Relaxed crystal structures

ZnSnN2 (Pna21), relaxed in r2SCAN:
{"group": "Pna2_1", "cell": {"a": 5.847, "b": 6.733, "c": 5.474}, "sites": [["Zn", "4a", 0.0826, 0.625, 0], ["Sn", "4a", 0.088, 0.1249, 0.0005], ["N", "4a", 0.0825, 0.1256, 0.3795], ["N", "4a", 0.08, 0.6243, 0.3749]]}

ZnGa2SnN4 (Pmn21), relaxed in r2SCAN:
{"group": "Pmn2_1", "cell": {"a": 6.528, "b": 5.691, "c": 5.328}, "sites": [["Ga", "4b", 0.2497, 0.3384, 0], ["Zn", "2a", 0, 0.8272, -0.0003], ["Sn", "2a", 0, 0.1655, 0.4996], ["N", "2a", 0, 0.1767, 0.8893], ["N", "2a", 0, 0.8203, 0.3848], ["N", "4b", 0.2511, 0.3442, 0.3658]]}

ZnGa2SnN4 (I-4), relaxed in r2SCAN:
{"group": "I-4", "cell": {"a": 4.638, "c": 9.197}, "sites": [["Ga", "2a", 0, 0, 0], ["Sn", "2b", 0, 0, 0.5], ["Ga", "2c", 0, 0.5, 0.25], ["Zn", "2d", 0, 0.5, 0.75], ["N", "8g", 0.2304, 0.2484, 0.1263]]}

ZnGa2SnP4 (I-4), relaxed in r2SCAN:
{"group": "I-4", "cell": {"a": 5.556, "c": 11.083}, "sites": [["Ga", "2a", 0, 0, 0], ["Sn", "2b", 0, 0, 0.5], ["Ga", "2c", 0, 0.5, 0.25], ["Zn", "2d", 0, 0.5, 0.75], ["P", "8g", 0.2381, 0.2387, 0.1309]]}

ZnGa3SnN5 (P21), relaxed in r2SCAN:
{"group": "P2_1", "cell": {"a": 6.493, "b": 5.296, "c": 14.241, "beta": 96.55}, "sites": [["Ga", "2a", 0.9837, 0.0003, 0.935], ["Ga", "2a", 0.4838, 0.0003, 0.935], ["Zn", "2a", 0.2831, 0, 0.1325], ["Sn", "2a", 0.7839, -0.0004, 0.1355], ["Ga", "2a", 0.0838, 0, 0.3388], ["Ga", "2a", 0.5856, 0.0002, 0.3389], ["Zn", "2a", 0.1824, -0.0007, 0.729], ["Sn", "2a", 0.6827, 0, 0.7316], ["Ga", "2a", 0.8838, -0.0031, 0.5312], ["Ga", "2a", 0.3817, -0.0023, 0.5309], ["N", "2a", 0.9832, 0.367, 0.9373], ["N", "2a", 0.4854, 0.367, 0.9373], ["N", "2a", 0.2825, 0.3856, 0.1296], ["N", "2a", 0.7826, 0.3905, 0.1305], ["N", "2a", 0.0834, 0.3673, 0.3406], ["N", "2a", 0.587, 0.3676, 0.3408], ["N", "2a", 0.1814, 0.3849, 0.7256], ["N", "2a", 0.6818, 0.3913, 0.7269], ["N", "2a", 0.8834, 0.3704, 0.5319], ["N", "2a", 0.3825, 0.3713, 0.5321]]}

ZnGa2SnN4 (Pc), relaxed in r2SCAN:
{"group": "Pn", "cell": {"a": 6.558, "b": 5.662, "c": 5.326, "beta": 90.03}, "sites": [["Sn", "2a", 0, 0.8358, 0], ["Ga", "2a", 0.501, 0.8268, 0.0007], ["Zn", "2a", 0.251, 0.3363, -0.0009], ["Ga", "2a", 0.7502, 0.3322, -0.0002], ["N", "2a", 0.0092, 0.8424, 0.3896], ["N", "2a", 0.4921, 0.8224, 0.3668], ["N", "2a", 0.2414, 0.3431, 0.3844], ["N", "2a", 0.7597, 0.3256, 0.3659]]}

ZnGa2SnN4 (I-42m), relaxed in r2SCAN:
{"group": "I-42m", "cell": {"a": 4.608, "c": 9.325}, "sites": [["Zn", "2a", 0, 0, 0], ["Sn", "2b", 0, 0, 0.5], ["Ga", "4d", 0, 0.5, 0.25], ["N", "8i", 0.2477, 0.2477, 0.133]]}

ZnGa2SnN4 (P-42m), relaxed in r2SCAN:
{"group": "P-42m", "cell": {"a": 4.607, "c": 4.66}, "sites": [["Zn", "1a", 0, 0, 0], ["Sn", "1d", 0.5, 0.5, 0], ["Ga", "2f", 0.5, 0, 0.5], ["N", "4n", 0.247, 0.247, 0.2659]]}
